Relaxed point defects in ScRh (Pm-3m)

Each is one defect in a periodic cell, named by the atoms that it adds and removes. Nearby atoms may have rearranged, and its site needn't be the most stable one. Unless it was free, the lattice is the bulk crystal's, which may come from another functional.

One Sc vacancy (Rh27Sc26), relaxed in r2SCAN:
53
Lattice="9.63 0 0 0 9.63 0 0 0 9.63" pbc="T T T"
Sc 3.098 0 0
Sc 6.532 0 0
Sc 0 3.098 0
Sc 3.202 3.202 0
Sc 6.428 3.202 0
Sc 3.202 6.428 0
Sc 6.428 6.428 0
Sc 0 6.532 0
Rh 1.624 1.624 1.624
Rh 4.815 1.588 1.588
Rh 8.006 1.624 1.624
Rh 1.588 4.815 1.588
Rh 4.815 4.815 1.6
Rh 8.042 4.815 1.588
Rh 1.624 8.006 1.624
Rh 4.815 8.042 1.588
Rh 8.006 8.006 1.624
Sc 0 0 3.098
Sc 3.202 0 3.202
Sc 6.428 0 3.202
Sc 0 3.202 3.202
Sc 3.201 3.201 3.201
Sc 6.429 3.201 3.201
Sc 0 6.428 3.202
Sc 3.201 6.429 3.201
Sc 6.429 6.429 3.201
Rh 1.588 1.588 4.815
Rh 4.815 1.6 4.815
Rh 8.042 1.588 4.815
Rh 1.6 4.815 4.815
Rh 4.815 4.815 4.815
Rh 8.03 4.815 4.815
Rh 1.588 8.042 4.815
Rh 4.815 8.03 4.815
Rh 8.042 8.042 4.815
Sc 3.202 0 6.428
Sc 6.428 0 6.428
Sc 0 3.202 6.428
Sc 3.201 3.201 6.429
Sc 6.429 3.201 6.429
Sc 0 6.428 6.428
Sc 3.201 6.429 6.429
Sc 6.429 6.429 6.429
Sc 0 0 6.532
Rh 1.624 1.624 8.006
Rh 4.815 1.588 8.042
Rh 8.006 1.624 8.006
Rh 1.588 4.815 8.042
Rh 4.815 4.815 8.03
Rh 8.042 4.815 8.042
Rh 1.624 8.006 8.006
Rh 4.815 8.042 8.042
Rh 8.006 8.006 8.006

One Rh vacancy (Rh26Sc27), relaxed in r2SCAN:
53
Lattice="9.63 0 0 0 9.63 0 0 0 9.63" pbc="T T T"
Sc 0.019 0.019 0.019
Sc 3.191 0.019 0.019
Sc 6.42 -0.001 -0.001
Sc 0.019 3.191 0.019
Sc 3.191 3.191 0.019
Sc 6.42 3.211 -0.001
Sc -0.001 6.42 -0.001
Sc 3.211 6.42 -0.001
Sc 6.42 6.42 0
Rh 4.823 1.605 1.605
Rh 8.017 1.605 1.605
Rh 1.605 4.823 1.605
Rh 4.811 4.811 1.605
Rh 8.029 4.811 1.605
Rh 1.605 8.017 1.605
Rh 4.811 8.029 1.605
Rh 8.029 8.029 1.605
Sc 0.019 0.019 3.191
Sc 3.191 0.019 3.191
Sc 6.42 -0.001 3.211
Sc 0.019 3.191 3.191
Sc 3.191 3.191 3.191
Sc 6.42 3.211 3.211
Sc -0.001 6.42 3.211
Sc 3.211 6.42 3.211
Sc 6.42 6.42 3.21
Rh 1.605 1.605 4.823
Rh 4.811 1.605 4.811
Rh 8.029 1.605 4.811
Rh 1.605 4.811 4.811
Rh 4.809 4.809 4.809
Rh 8.031 4.809 4.809
Rh 1.605 8.029 4.811
Rh 4.809 8.031 4.809
Rh 8.031 8.031 4.809
Sc -0.001 -0.001 6.42
Sc 3.211 -0.001 6.42
Sc 6.42 0 6.42
Sc -0.001 3.211 6.42
Sc 3.211 3.211 6.42
Sc 6.42 3.21 6.42
Sc 0 6.42 6.42
Sc 3.21 6.42 6.42
Sc 6.42 6.42 6.42
Rh 1.605 1.605 8.017
Rh 4.811 1.605 8.029
Rh 8.029 1.605 8.029
Rh 1.605 4.811 8.029
Rh 4.809 4.809 8.031
Rh 8.031 4.809 8.031
Rh 1.605 8.029 8.029
Rh 4.809 8.031 8.031
Rh 8.031 8.031 8.031
